Relaxed structures: In0.6875Ga0.3125As/AlAs0.25Sb0.75 on InAs(001)

Each layer is strained to the substrate's lattice, and an alloy is one quasirandom cell.

A superlattice of the two layers (Al24As30Ga6In18Sb18), relaxed in r2SCAN:
96
Lattice="8.6069 0 0 0 8.6069 0 0 0 35.3863" pbc="T T T"
In 0.037 4.224 0.568
In 4.268 4.307 0.648
Ga 4.299 0.006 0.719
In 0.005 0.066 0.683
As 2.255 0.012 2.132
As 6.353 0.023 2.11
As 6.476 4.277 2.075
As 2.131 4.287 2.155
In 2.174 6.448 3.645
In 6.44 6.433 3.578
In 2.195 2.155 3.682
In 6.414 2.173 3.657
As 8.601 2.147 5.131
As 8.583 6.46 5.087
As 4.335 6.344 5.166
As 4.31 2.261 5.251
Ga 4.325 4.335 6.63
In 8.582 4.324 6.624
In 4.329 8.577 6.601
In 8.577 8.586 6.613
As 2.259 4.403 8.011
As 6.345 4.305 8.096
As 2.154 8.507 8.067
As 6.448 0 8.152
In 2.187 2.16 9.437
Ga 6.412 2.151 9.445
Ga 2.19 6.45 9.422
Ga 6.419 6.454 9.429
As 8.604 6.423 10.677
As 8.5 2.179 10.77
As 4.31 6.537 10.8
As 4.404 2.067 10.89
Ga 4.33 8.583 12.233
In 8.584 8.577 12.203
In 4.343 4.327 12.281
In 8.564 4.331 12.278
As 2.249 8.597 13.598
As 2.152 4.309 13.725
As 6.36 8.573 13.662
As 6.451 4.328 13.845
In 2.172 2.116 15.165
In 6.432 2.087 15.234
In 2.187 6.487 15.193
In 6.421 6.516 15.304
As 0.029 2.106 16.713
As 0.04 6.502 16.734
As 4.27 2.119 16.766
As 4.262 6.488 16.833
Al 0.018 4.302 17.94
Al 4.284 4.279 18.032
Al 0.104 0.002 18.073
Al 4.19 0.029 18.135
As 2.12 0.024 19.543
Sb 6.476 0.014 19.524
Sb 2.116 4.291 19.54
Sb 6.488 4.284 19.506
Al 2.135 6.567 20.946
Al 2.046 2.055 21.006
Al 6.465 6.454 21.026
Al 6.575 2.147 21.081
As 0.023 2.132 22.486
Sb 4.293 2.137 22.462
Sb 0.018 6.468 22.547
Sb 4.281 6.47 22.526
Al 0.017 4.167 23.941
Al 0 0.132 23.966
Al 4.291 4.269 24.023
Al 4.307 0.034 24.051
Sb 2.13 0.064 25.549
Sb 2.132 4.237 25.539
Sb 6.477 4.242 25.541
Sb 6.48 0.064 25.553
Al 2.134 6.449 26.978
Al 6.476 6.464 27.006
Al 6.458 2.143 27.201
Al 2.149 2.156 27.181
As 0.018 2.146 28.528
As 4.286 2.138 28.513
Sb 0.018 6.46 28.544
Sb 4.288 6.467 28.526
Al 0.008 4.187 29.943
Al 4.297 4.173 29.926
Al 0.098 0.116 29.969
Al 4.203 0.132 29.983
As 2.137 0.079 31.402
Sb 6.465 0.065 31.41
Sb 6.45 4.239 31.479
Sb 2.159 4.261 31.484
Al 2.167 6.61 32.796
Al 6.432 6.487 32.896
Al 2.067 2.03 32.962
Al 6.557 2.115 33.072
Sb 0.025 6.493 34.34
As 0.038 2.102 34.389
Sb 4.273 6.579 34.426
Sb 4.282 2.035 34.458
